Relaxed structures from a DFT study of a free-standing (011) film of 12 cation layers cut from polar orthorhombic (Pca21) ZrO2; polar axis c, 1×2 cell, with 1 × (O²⁻ added on the positive face and O²⁻ taken off on the negative face) per 76 Å² cell

They can include metastable forms, forms that only their symmetry keeps from distorting, and reference structures, such as a clean host or a free molecule. Many lattices were held, and may come from another functional. Learned potentials proposed many of the starting structures, and made any amorphous part.

A film (96 O and 48 Zr atoms), relaxed in r2SCAN+rVV10:
144
Lattice="5.2732 0 0 0 14.3499 0 0 0 35.2" pbc="T T F"
O 0.078 5.439 7.013
O 4.089 1.686 7.512
O 4.006 8.814 7.623
O 1.281 8.925 7.723
O 1.333 2.024 7.902
Zr 0.029 7.222 7.892
Zr 5.108 3.577 7.95
O 0.881 12.592 8.014
Zr 0.19 0.32 8.064
O 3.58 11.62 8.133
Zr 0.01 10.586 8.214
O 3.2 3.961 8.554
O 3.904 6.882 9.345
Zr 2.732 8.792 9.272
O 3.968 14.165 9.34
Zr 2.851 1.812 9.444
O 0.548 4.555 9.511
Zr 2.481 12.581 9.503
O 1.291 7.149 9.558
O 1.391 0.181 9.714
O 1.599 10.579 9.797
Zr 2.452 5.265 9.886
O 4.452 9.85 9.924
O 4.795 2.26 9.986
O 2.193 3.126 10.869
O 3.878 12.281 11.131
O 3.914 5.185 11.323
Zr 5.053 7.06 11.321
Zr 5.073 14.284 11.325
O 1.26 12.606 11.402
Zr 0.219 3.545 11.465
O 3.233 8.142 11.479
Zr 0.151 10.788 11.523
O 3.23 0.742 11.63
O 1.311 5.569 11.683
O 0.7 8.736 12.007
O 0.591 1.474 12.329
O 4.017 10.514 13.011
Zr 2.807 12.453 13.045
O 4.048 3.386 13.055
Zr 2.479 1.8 13.178
Zr 2.811 5.248 13.187
Zr 2.479 8.9 13.223
O 4.573 6.522 13.335
O 1.411 10.823 13.259
O 4.662 13.436 13.302
O 1.372 3.685 13.371
O 1.97 6.954 13.949
O 1.998 14.069 13.915
O 3.89 1.553 14.788
O 3.859 8.761 14.841
Zr 5.129 3.427 14.904
Zr 5.089 10.63 14.905
Zr 0.183 14.332 14.975
O 1.271 1.847 15.105
Zr 0.161 7.171 15.062
O 1.217 9.045 15.099
O 3.298 11.769 15.088
O 3.348 4.628 15.16
O 0.669 12.304 15.65
O 0.687 5.15 15.664
O 4.034 6.956 16.646
O 4.043 14.11 16.577
Zr 2.809 1.637 16.653
Zr 2.792 8.825 16.694
Zr 2.462 5.362 16.839
Zr 2.47 12.526 16.775
O 1.401 0.044 16.875
O 4.593 2.8 16.911
O 1.397 7.243 16.931
O 4.58 10.005 16.911
O 1.957 3.337 17.435
O 1.944 10.516 17.43
O 3.863 5.151 18.432
O 3.868 12.309 18.378
Zr 5.112 14.188 18.431
Zr 5.101 7.021 18.513
Zr 0.167 3.547 18.605
Zr 0.165 10.725 18.606
O 3.333 1.01 18.672
O 1.225 5.424 18.712
O 3.328 8.225 18.722
O 1.231 12.592 18.674
O 0.688 1.526 19.21
O 0.691 8.72 19.239
O 4.058 3.348 20.203
O 4.044 10.517 20.213
Zr 2.794 12.376 20.223
Zr 2.801 5.216 20.295
Zr 2.487 1.755 20.356
Zr 2.466 8.917 20.418
O 1.418 3.609 20.476
O 4.562 6.432 20.528
O 1.406 10.793 20.493
O 4.586 13.551 20.454
O 1.938 6.926 21.036
O 1.962 14.078 20.965
O 3.888 1.534 21.948
Zr 5.129 3.393 22.088
O 3.851 8.747 22.058
Zr 5.092 10.593 22.086
Zr 0.185 14.291 22.099
O 1.248 1.792 22.232
O 3.328 4.552 22.296
Zr 0.153 7.126 22.25
O 1.204 9.015 22.334
O 3.309 11.781 22.268
O 0.685 5.11 22.775
O 0.709 12.294 22.789
O 4.036 14.034 23.678
Zr 2.819 1.655 23.791
O 4.029 6.908 23.83
Zr 2.772 8.803 23.89
Zr 2.449 5.29 23.971
Zr 2.464 12.412 23.952
O 1.429 14.336 24.049
O 4.622 2.715 24.106
O 1.428 7.166 24.078
O 4.499 10.153 24.14
O 1.906 3.258 24.577
O 1.905 10.542 24.699
Zr 5.123 14.19 25.418
O 3.853 4.982 25.509
O 3.397 1.007 25.758
Zr 5.062 6.872 25.764
O 3.807 12.476 25.754
O 1.256 5.331 25.866
O 3.349 8.256 25.85
Zr 0.14 3.459 25.977
Zr 5.27 10.656 25.982
O 1.07 12.589 26.013
O 0.663 8.687 26.301
O 0.732 1.363 26.425
Zr 2.542 1.656 27.413
O 3.972 3.171 27.443
Zr 2.785 5.164 27.362
Zr 2.58 12.211 27.392
O 4.522 6.208 27.531
Zr 2.329 8.8 27.451
O 3.81 10.495 27.467
O 1.505 3.47 27.653
O 1.303 10.688 27.777
O 2.092 6.978 28.137
O 2.7 14.068 28.187

A film (96 O and 48 Zr atoms), relaxed in r2SCAN+rVV10:
144
Lattice="5.2732 0 0 0 14.3499 0 0 0 35.2" pbc="T T F"
O 0.094 5.448 7.02
O 4.104 1.693 7.519
O 4.028 8.823 7.633
O 1.303 8.933 7.732
O 1.349 2.032 7.908
Zr 0.05 7.23 7.9
Zr 5.122 3.586 7.958
O 0.9 12.599 8.022
Zr 0.207 0.328 8.07
O 3.599 11.626 8.144
Zr 0.031 10.593 8.224
O 3.213 3.97 8.557
Zr 2.753 8.8 9.282
O 3.986 14.173 9.348
Zr 2.866 1.82 9.449
O 3.924 6.891 9.354
O 0.562 4.568 9.518
Zr 2.497 12.588 9.511
O 1.311 7.158 9.567
O 1.407 0.19 9.72
O 1.616 10.587 9.807
Zr 2.467 5.273 9.893
O 4.471 9.857 9.934
O 4.809 2.273 9.988
O 2.207 3.136 10.873
O 3.891 12.288 11.14
O 3.928 5.195 11.331
Zr 5.07 7.068 11.329
Zr 5.087 14.292 11.331
O 1.272 12.614 11.41
Zr 0.234 3.555 11.47
O 3.249 8.15 11.489
Zr 0.163 10.796 11.534
O 3.246 0.754 11.633
O 1.325 5.577 11.69
O 0.714 8.745 12.016
O 0.605 1.483 12.331
O 4.029 10.52 13.021
O 4.062 3.395 13.06
Zr 2.819 12.46 13.052
Zr 2.492 1.809 13.181
Zr 2.825 5.258 13.195
Zr 2.49 8.906 13.233
O 4.587 6.531 13.344
O 1.423 10.83 13.27
O 4.673 13.447 13.307
O 1.387 3.693 13.376
O 2.009 14.078 13.919
O 1.981 6.961 13.958
O 3.902 1.562 14.793
Zr 5.142 3.436 14.908
O 3.867 8.766 14.853
Zr 5.099 10.634 14.914
Zr 0.195 14.34 14.979
O 1.282 1.855 15.109
Zr 0.172 7.176 15.076
O 1.226 9.049 15.11
O 3.31 11.781 15.093
O 3.362 4.637 15.168
O 0.703 5.156 15.669
O 0.679 12.313 15.653
O 4.051 14.12 16.582
Zr 2.818 1.647 16.653
O 4.052 6.961 16.664
Zr 2.803 8.827 16.708
Zr 2.474 5.368 16.848
Zr 2.477 12.531 16.778
O 1.412 0.052 16.882
O 4.603 2.811 16.917
O 1.413 7.243 16.943
O 4.587 10.015 16.918
O 1.965 3.342 17.439
O 1.954 10.526 17.429
O 3.877 12.318 18.384
Zr 5.119 14.198 18.43
O 3.872 5.156 18.45
Zr 5.116 7.025 18.544
Zr 0.178 3.548 18.61
Zr 0.176 10.725 18.612
O 3.343 1.033 18.674
O 1.232 5.418 18.72
O 3.342 8.228 18.736
O 1.232 12.598 18.682
O 0.699 1.537 19.218
O 0.709 8.731 19.228
O 4.069 3.351 20.22
O 4.057 10.509 20.218
Zr 2.8 12.381 20.218
Zr 2.811 5.239 20.302
Zr 2.496 1.748 20.362
Zr 2.47 8.9 20.435
O 4.581 13.598 20.443
O 1.439 3.604 20.499
O 1.428 10.783 20.498
O 4.577 6.445 20.563
O 1.931 6.93 21.012
O 1.965 14.096 20.964
O 3.876 1.547 21.985
Zr 5.133 3.393 22.073
O 3.847 8.727 22.095
Zr 5.107 10.59 22.082
Zr 0.185 14.272 22.104
O 3.345 11.843 22.216
O 1.232 1.78 22.285
O 3.374 4.629 22.307
Zr 0.177 7.087 22.339
O 1.19 8.992 22.363
O 0.731 12.315 22.728
O 0.739 5.067 22.786
O 4.061 14.047 23.714
Zr 2.795 1.609 23.812
Zr 2.793 8.804 23.903
Zr 2.486 12.365 23.919
Zr 2.48 5.212 24
O 4.216 6.944 24.017
O 1.648 7.079 24.011
O 4.548 2.833 24.11
O 4.464 10.307 24.088
O 1.438 14.286 24.126
O 1.873 10.571 24.604
O 1.901 3.2 24.651
Zr 5.103 14.096 25.468
O 3.724 5.08 25.749
O 3.438 1.054 25.799
O 1.02 5.207 25.824
O 3.681 12.49 25.766
O 3.576 8.612 25.862
Zr 5.255 3.345 25.985
O 0.868 8.662 26.013
Zr 5.22 10.525 25.99
Zr 5.021 6.915 26.092
O 0.943 12.481 26.146
O 0.692 1.32 26.452
Zr 2.465 5.119 27.344
Zr 2.479 1.609 27.43
Zr 2.364 8.621 27.415
Zr 2.558 12.13 27.424
O 3.839 3.189 27.505
O 3.902 10.588 27.583
O 1.352 3.442 27.716
O 3.79 6.829 27.702
O 1.294 6.854 27.713
O 1.386 10.441 27.746
O 2.661 14.039 28.18

A film (96 O and 48 Zr atoms), relaxed in r2SCAN+rVV10:
144
Lattice="5.2732 0 0 0 14.3499 0 0 0 35.3" pbc="T T F"
O 0.098 5.454 7.017
O 4.107 1.694 7.518
O 4.034 8.829 7.631
O 1.308 8.94 7.73
O 1.352 2.035 7.908
Zr 0.055 7.236 7.898
Zr 5.124 3.589 7.954
O 0.904 12.603 8.024
Zr 0.211 0.33 8.074
O 3.604 11.63 8.15
Zr 0.037 10.598 8.225
O 3.216 3.977 8.55
Zr 2.758 8.806 9.281
Zr 2.87 1.824 9.447
O 3.928 6.897 9.352
O 3.99 14.176 9.353
O 0.565 4.574 9.513
Zr 2.501 12.592 9.516
O 1.314 7.164 9.565
O 1.411 0.194 9.724
O 1.621 10.59 9.809
Zr 2.47 5.277 9.887
O 4.477 9.859 9.935
O 4.811 2.282 9.982
O 2.21 3.144 10.866
O 3.893 12.291 11.146
O 3.932 5.198 11.327
Zr 5.073 7.075 11.324
Zr 5.091 14.291 11.337
O 1.275 12.617 11.413
Zr 0.237 3.557 11.464
O 3.251 8.157 11.488
Zr 0.166 10.8 11.537
O 3.251 0.758 11.637
O 1.327 5.581 11.687
O 0.716 8.748 12.021
O 0.61 1.489 12.324
O 4.033 10.528 13.027
O 4.062 3.391 13.055
Zr 2.821 12.463 13.063
Zr 2.491 1.805 13.184
Zr 2.827 5.259 13.185
Zr 2.496 8.914 13.233
O 4.586 6.537 13.336
O 1.427 10.835 13.272
O 4.677 13.446 13.317
O 1.388 3.693 13.375
O 2.006 14.08 13.919
O 1.987 6.964 13.959
O 3.901 1.551 14.796
Zr 5.141 3.43 14.898
O 3.872 8.78 14.853
Zr 5.101 10.646 14.924
Zr 0.196 14.332 14.999
O 1.28 1.849 15.114
Zr 0.173 7.188 15.06
O 1.23 9.06 15.109
O 3.312 11.786 15.111
O 3.365 4.638 15.154
O 0.694 5.158 15.665
O 0.691 12.312 15.668
O 4.045 6.977 16.642
O 4.06 14.11 16.605
Zr 2.817 1.629 16.659
Zr 2.804 8.846 16.705
Zr 2.473 5.379 16.821
Zr 2.485 12.529 16.813
O 1.413 0.042 16.896
O 4.598 2.799 16.904
O 1.41 7.259 16.929
O 4.59 10.029 16.934
O 1.971 3.345 17.419
O 1.952 10.528 17.454
O 3.884 5.165 18.405
O 3.874 12.321 18.433
Zr 5.118 7.043 18.5
Zr 5.118 14.181 18.478
Zr 0.183 3.557 18.565
Zr 0.175 10.737 18.645
O 3.327 0.995 18.688
O 1.239 5.435 18.692
O 3.343 8.236 18.73
O 1.24 12.598 18.715
O 0.692 1.543 19.197
O 0.707 8.733 19.248
O 4.044 3.34 20.153
Zr 2.812 5.237 20.251
O 4.065 10.525 20.263
Zr 2.815 12.403 20.299
Zr 2.467 1.723 20.358
Zr 2.482 8.929 20.436
O 1.43 3.616 20.455
O 4.587 6.433 20.505
O 1.43 10.796 20.536
O 4.6 13.586 20.522
O 1.946 6.924 21.022
O 1.953 14.087 21.032
O 3.883 1.516 21.938
Zr 5.137 3.417 21.955
O 3.859 8.72 22.068
Zr 5.114 10.595 22.131
O 3.367 4.644 22.229
Zr 0.17 7.107 22.232
O 1.226 1.789 22.254
O 1.214 8.979 22.339
O 3.363 11.84 22.327
Zr 0.154 14.274 22.257
O 0.718 5.101 22.777
O 0.73 12.307 22.816
Zr 2.835 1.556 23.759
O 4.558 2.874 23.899
Zr 2.518 5.29 23.942
O 4.085 6.865 23.859
Zr 2.783 8.796 23.908
O 4.097 14.143 23.91
Zr 2.456 12.478 24.016
O 1.457 7.122 24.115
O 4.541 10.066 24.143
O 1.487 0.044 24.215
O 1.889 3.297 24.435
O 1.955 10.479 24.66
Zr 0.177 3.472 25.516
O 3.864 4.932 25.586
Zr 5.122 6.882 25.747
O 3.75 12.428 25.748
O 3.542 1.483 25.826
O 1.025 12.45 25.818
O 3.365 8.171 25.889
O 1.281 5.267 25.956
Zr 5.238 10.63 25.979
Zr 5.101 14.214 26.094
O 0.686 8.665 26.318
O 0.735 1.832 26.543
Zr 2.492 12.333 27.337
Zr 2.541 1.433 27.498
Zr 2.84 5.367 27.483
Zr 2.363 8.897 27.458
O 3.795 10.492 27.461
O 4.596 6.207 27.583
O 1.301 10.737 27.747
O 1.334 14.055 27.667
O 3.857 14.116 27.743
O 2.789 3.39 28.064
O 2.143 7.108 28.283
